Relaxed structures from a DFT study of the reaction SiH3* + H* → SiH2* + H2(g) (elimination from an adsorbed fragment; the group's H leaves with the other site's H) at two bonded surface atoms (Ge-SiH3 and Ge-H) on otherwise H-covered Si(110)

They can include metastable forms and reference structures, such as a clean host or a free molecule. Learned potentials proposed many of the starting structures, and made any amorphous part.

A slab (Ge2H26Si59), relaxed in r2SCAN+rVV10 with the first 24 atoms held:
87
Lattice="11.5311 0 0 0 10.8716 0 0 0 27.5" pbc="T T F"
H 0 0.499 6
H 3.844 0.499 6
H 7.687 0.499 6
H 1.922 3.578 6
H 5.766 3.578 6
H 9.609 3.578 6
H 0 5.934 6
H 3.844 5.934 6
H 7.687 5.934 6
H 1.922 9.014 6
H 5.766 9.014 6
H 9.609 9.014 6
Si 0 1.359 7.217
Si 3.844 1.359 7.217
Si 7.687 1.359 7.217
Si 1.922 2.718 7.217
Si 5.766 2.718 7.217
Si 9.609 2.718 7.217
Si 0 6.795 7.217
Si 3.844 6.795 7.217
Si 7.687 6.795 7.217
Si 1.922 8.154 7.217
Si 5.766 8.154 7.217
Si 9.609 8.154 7.217
Si 0.003 0.001 9.129
Si 3.847 0.004 9.132
Si 7.686 0.002 9.131
Si 1.925 4.076 9.13
Si 5.767 4.073 9.14
Si 9.607 4.075 9.13
Si 0 5.429 9.127
Si 3.847 5.434 9.129
Si 7.687 5.433 9.127
Si 1.923 9.515 9.128
Si 5.767 9.513 9.132
Si 9.61 9.516 9.127
Si 0.003 1.366 11.043
Si 9.609 2.719 11.049
Si -0.001 6.789 11.042
Si 3.844 6.795 11.045
Si 7.693 6.797 11.042
Si 1.919 8.147 11.04
Si 5.769 8.15 11.049
Si 9.615 8.154 11.041
Si 3.849 1.358 11.057
Si 7.685 1.361 11.054
Si 1.927 2.72 11.053
Si 5.766 2.725 11.078
Si 0.003 0.012 12.962
Si 1.922 4.079 12.972
Si 5.771 4.104 12.997
Si 9.611 4.077 12.97
Si 0 5.439 12.967
Si 3.84 5.445 12.972
Si 7.699 5.451 12.966
Si 1.914 9.511 12.952
Si 5.772 9.494 12.978
Si 9.621 9.519 12.955
Si 3.845 10.844 12.955
Si 7.69 10.862 12.965
Ge 3.821 1.339 14.903
Si 7.712 1.341 14.88
Si 11.526 1.37 14.881
Si 1.896 2.727 14.892
Si 9.608 2.707 14.88
Si 0.003 6.81 14.876
Si 3.825 6.817 14.878
Si 7.715 6.817 14.875
Si 5.77 8.131 14.9
Si 1.914 8.165 14.87
Si 9.624 8.167 14.87
Ge 5.795 2.742 14.965
H 7.722 0.469 16.095
H 11.527 0.492 16.091
H 1.9 3.603 16.104
H 9.601 3.581 16.095
H 0.001 5.941 16.092
H 3.761 5.938 16.083
H 7.782 5.933 16.077
H 1.912 9.042 16.081
H 5.774 9.015 16.106
H 9.627 9.042 16.082
H 3.812 0.446 16.156
Si 5.796 3.725 17.145
H 5.782 5.204 17.183
H 4.592 3.224 17.857
H 7.005 3.241 17.863

A slab (Ge2H24Si59), relaxed in r2SCAN+rVV10 with the first 24 atoms held:
85
Lattice="11.5311 0 0 0 10.8716 0 0 0 27.5" pbc="T T F"
H 0 0.499 6
H 3.844 0.499 6
H 7.687 0.499 6
H 1.922 3.578 6
H 5.766 3.578 6
H 9.609 3.578 6
H 0 5.934 6
H 3.844 5.934 6
H 7.687 5.934 6
H 1.922 9.014 6
H 5.766 9.014 6
H 9.609 9.014 6
Si 0 1.359 7.217
Si 3.844 1.359 7.217
Si 7.687 1.359 7.217
Si 1.922 2.718 7.217
Si 5.766 2.718 7.217
Si 9.609 2.718 7.217
Si 0 6.795 7.217
Si 3.844 6.795 7.217
Si 7.687 6.795 7.217
Si 1.922 8.154 7.217
Si 5.766 8.154 7.217
Si 9.609 8.154 7.217
Si 0.004 0 9.128
Si 3.841 0.008 9.142
Si 1.92 4.067 9.138
Si 5.761 4.073 9.13
Si 9.613 4.079 9.128
Si 0.007 5.439 9.134
Si 3.84 5.433 9.128
Si 7.684 5.428 9.117
Si 1.926 9.517 9.127
Si 5.759 9.52 9.127
Si 9.613 9.519 9.129
Si 7.686 10.87 9.131
Si 5.751 2.697 11.038
Si 9.611 2.704 11.035
Si 3.839 6.806 11.036
Si 7.685 6.83 11.001
Si 9.622 8.156 11.047
Si 3.838 1.333 11.09
Si 7.686 1.35 11.055
Si 11.527 1.342 11.056
Si 1.924 2.704 11.059
Si 0.018 6.808 11.051
Si 1.934 8.183 11.061
Si 5.753 8.174 11.056
Si 5.749 4.082 12.928
Si 9.633 4.07 12.942
Si 3.826 5.434 12.938
Si 7.686 5.391 12.853
Si 1.928 4.042 12.99
Si 0.02 5.425 12.952
Si 9.594 9.489 12.987
Si 1.958 9.563 12.977
Si 5.727 9.552 12.972
Si 0 10.86 12.991
Si 7.684 10.863 12.986
Si 3.851 0.117 13.116
Si 7.618 6.825 14.669
Si 3.78 6.799 14.847
Si 0.06 1.387 14.875
Si 7.737 1.39 14.87
Si 2.015 2.684 14.907
Si 9.663 2.707 14.85
Ge 5.779 2.761 14.925
Si 0.01 6.769 14.876
Si 5.701 8.142 14.87
Si 9.596 8.073 14.912
Si 1.888 8.175 14.865
Ge 3.854 1.172 15.361
H 7.379 5.553 15.84
H 9.656 3.605 16.048
H 7.728 0.534 16.097
H 11.527 0.511 16.088
H 1.84 3.626 16.062
H 0.041 5.908 16.097
H 3.75 5.93 16.06
H 5.819 8.944 16.123
H 9.503 8.917 16.14
H 1.9 9.002 16.109
Si 6.512 4.35 16.556
H 5.546 5.191 17.304
H 7.559 3.888 17.503

A slab (Ge2H24Si59), relaxed in r2SCAN+rVV10 with the first 24 atoms held:
85
Lattice="11.5311 0 0 0 10.8716 0 0 0 27.5" pbc="T T F"
H 0 0.499 6
H 3.844 0.499 6
H 7.687 0.499 6
H 1.922 3.578 6
H 5.766 3.578 6
H 9.609 3.578 6
H 0 5.934 6
H 3.844 5.934 6
H 7.687 5.934 6
H 1.922 9.014 6
H 5.766 9.014 6
H 9.609 9.014 6
Si 0 1.359 7.217
Si 3.844 1.359 7.217
Si 7.687 1.359 7.217
Si 1.922 2.718 7.217
Si 5.766 2.718 7.217
Si 9.609 2.718 7.217
Si 0 6.795 7.217
Si 3.844 6.795 7.217
Si 7.687 6.795 7.217
Si 1.922 8.154 7.217
Si 5.766 8.154 7.217
Si 9.609 8.154 7.217
Si 0 0.004 9.128
Si 3.845 0.01 9.147
Si 7.681 0.007 9.128
Si 1.927 4.07 9.128
Si 5.763 4.066 9.147
Si 9.608 4.073 9.128
Si 0.001 5.422 9.121
Si 3.845 5.43 9.127
Si 7.686 5.428 9.128
Si 1.923 9.52 9.127
Si 5.763 9.519 9.127
Si 9.608 9.526 9.121
Si 0 1.359 11.049
Si 7.683 1.363 11.049
Si 1.924 2.714 11.048
Si 9.607 2.717 11.049
Si 3.839 6.802 11.034
Si 7.698 6.806 11.03
Si 11.521 6.79 11.025
Si 1.909 8.143 11.03
Si 5.768 8.147 11.034
Si 9.618 8.159 11.025
Si 3.845 1.349 11.098
Si 5.762 2.728 11.097
Si 1.9 4.107 12.937
Si 7.707 10.841 12.937
Si 9.598 4.079 12.966
Si 5.76 4.17 12.978
Si 3.815 5.473 12.967
Si 7.703 5.476 12.962
Si 11.51 5.451 12.952
Si 1.904 9.473 12.962
Si 5.791 9.476 12.968
Si 9.628 9.497 12.952
Si 3.847 10.779 12.979
Si 0.008 10.87 12.966
Si 7.701 1.324 14.829
Si 1.905 2.753 14.829
Ge 3.782 1.306 14.879
Si 0.007 1.383 14.866
Si 9.598 2.694 14.865
Ge 5.822 2.769 14.874
Si 3.835 6.812 14.894
Si 7.701 6.809 14.893
Si 11.521 6.793 14.88
Si 1.905 8.139 14.893
Si 5.771 8.136 14.894
Si 9.616 8.155 14.881
H 7.685 0.462 16.05
H 1.919 3.616 16.049
H 0.034 0.524 16.089
H 9.572 3.553 16.089
H 3.839 5.91 16.087
H 7.714 5.909 16.087
H 11.507 5.901 16.08
H 1.891 9.039 16.087
H 5.767 9.037 16.088
H 9.63 9.047 16.081
Si 4.804 2.043 16.867
H 5.712 1.212 17.692
H 3.892 2.877 17.687

A slab (Ge2H24Si59), relaxed in r2SCAN+rVV10 with the first 24 atoms held:
85
Lattice="11.5311 0 0 0 10.8716 0 0 0 27.5" pbc="T T F"
H 0 0.499 6
H 3.844 0.499 6
H 7.687 0.499 6
H 1.922 3.578 6
H 5.766 3.578 6
H 9.609 3.578 6
H 0 5.934 6
H 3.844 5.934 6
H 7.687 5.934 6
H 1.922 9.014 6
H 5.766 9.014 6
H 9.609 9.014 6
Si 0 1.359 7.217
Si 3.844 1.359 7.217
Si 7.687 1.359 7.217
Si 1.922 2.718 7.217
Si 5.766 2.718 7.217
Si 9.609 2.718 7.217
Si 0 6.795 7.217
Si 3.844 6.795 7.217
Si 7.687 6.795 7.217
Si 1.922 8.154 7.217
Si 5.766 8.154 7.217
Si 9.609 8.154 7.217
Si 0.004 -0.001 9.128
Si 3.841 0.008 9.142
Si 1.92 4.068 9.137
Si 5.761 4.073 9.13
Si 9.613 4.079 9.129
Si 0.006 5.439 9.134
Si 3.84 5.433 9.128
Si 7.684 5.428 9.117
Si 1.926 9.517 9.127
Si 5.759 9.519 9.127
Si 9.613 9.519 9.129
Si 7.686 10.869 9.131
Si 5.751 2.697 11.039
Si 9.611 2.704 11.035
Si 3.839 6.805 11.036
Si 7.684 6.83 11.002
Si 9.622 8.155 11.048
Si 3.838 1.333 11.09
Si 7.686 1.349 11.055
Si 11.527 1.342 11.055
Si 1.923 2.704 11.059
Si 0.018 6.806 11.052
Si 1.933 8.182 11.061
Si 5.752 8.174 11.057
Si 5.748 4.08 12.93
Si 9.632 4.069 12.944
Si 3.826 5.433 12.939
Si 7.685 5.39 12.854
Si 1.928 4.041 12.99
Si 0.02 5.424 12.953
Si 9.594 9.488 12.986
Si 1.957 9.562 12.976
Si 5.726 9.553 12.971
Si -0.001 10.86 12.99
Si 7.684 10.862 12.985
Si 3.849 0.116 13.116
Si 7.618 6.828 14.667
Si 3.781 6.798 14.848
Si 0.059 1.385 14.875
Si 7.735 1.387 14.869
Si 2.013 2.683 14.907
Si 9.661 2.705 14.851
Ge 5.777 2.757 14.928
Si 0.01 6.769 14.877
Si 5.701 8.143 14.87
Si 9.596 8.074 14.913
Si 1.889 8.174 14.865
Ge 3.851 1.169 15.36
H 7.365 5.548 15.835
H 9.653 3.603 16.049
H 7.727 0.529 16.095
H 11.527 0.508 16.086
H 1.838 3.625 16.061
H 0.04 5.908 16.098
H 3.753 5.931 16.061
H 5.819 8.946 16.122
H 9.503 8.92 16.14
H 1.901 9.003 16.108
Si 6.511 4.343 16.56
H 5.543 5.177 17.313
H 7.562 3.881 17.504

A slab (Ge2H24Si59), relaxed in r2SCAN+rVV10 with the first 24 atoms held:
85
Lattice="11.5311 0 0 0 10.8716 0 0 0 27.5" pbc="T T F"
H 0 0.499 6
H 3.844 0.499 6
H 7.687 0.499 6
H 1.922 3.578 6
H 5.766 3.578 6
H 9.609 3.578 6
H 0 5.934 6
H 3.844 5.934 6
H 7.687 5.934 6
H 1.922 9.014 6
H 5.766 9.014 6
H 9.609 9.014 6
Si 0 1.359 7.217
Si 3.844 1.359 7.217
Si 7.687 1.359 7.217
Si 1.922 2.718 7.217
Si 5.766 2.718 7.217
Si 9.609 2.718 7.217
Si 0 6.795 7.217
Si 3.844 6.795 7.217
Si 7.687 6.795 7.217
Si 1.922 8.154 7.217
Si 5.766 8.154 7.217
Si 9.609 8.154 7.217
Si 0 0 9.129
Si 3.843 0.005 9.141
Si 7.689 0.001 9.136
Si 1.918 4.076 9.132
Si 5.767 4.074 9.126
Si 9.611 4.07 9.136
Si 3.844 5.428 9.116
Si 7.689 5.433 9.129
Si 11.527 5.438 9.134
Si 1.922 9.519 9.128
Si 5.765 9.52 9.127
Si 9.609 9.517 9.127
Si 1.93 2.706 11.042
Si 5.759 2.697 11.03
Si 3.841 6.83 11
Si 7.688 6.808 11.036
Si 0.016 1.34 11.058
Si 3.839 1.329 11.087
Si 7.686 1.353 11.063
Si 9.618 2.7 11.054
Si 11.52 6.805 11.051
Si 1.91 8.161 11.051
Si 5.773 8.175 11.057
Si 9.6 8.176 11.057
Si 5.768 4.079 12.918
Si 3.834 5.388 12.85
Si 7.693 5.431 12.936
Si 7.662 0.052 13.033
Si 1.908 4.035 12.975
Si 9.613 4.073 12.96
Si 0.009 5.424 12.952
Si 1.964 9.494 12.987
Si 5.735 9.553 12.972
Si 9.597 9.553 12.975
Si 0.016 10.86 12.995
Si 3.827 0.057 13.081
Si 3.917 6.819 14.674
Si 7.748 6.798 14.841
Si 0.002 1.391 14.879
Si 7.646 1.479 14.945
Si 1.974 2.655 14.877
Ge 5.572 2.716 14.874
Si 9.615 2.739 14.889
Si 11.529 6.767 14.877
Si 1.94 8.075 14.921
Si 5.83 8.142 14.87
Si 9.645 8.165 14.861
Ge 3.762 1.073 15.296
H 4.196 5.548 15.856
H 1.857 3.606 16.033
H 11.515 0.515 16.092
H 9.661 3.639 16.083
H 7.78 5.939 16.06
H 11.483 5.905 16.097
H 5.727 8.943 16.124
H 9.622 9.002 16.1
H 7.635 0.598 16.154
H 2.026 8.911 16.153
Si 5.043 4.336 16.566
H 6.03 5.153 17.317
H 3.987 3.89 17.51
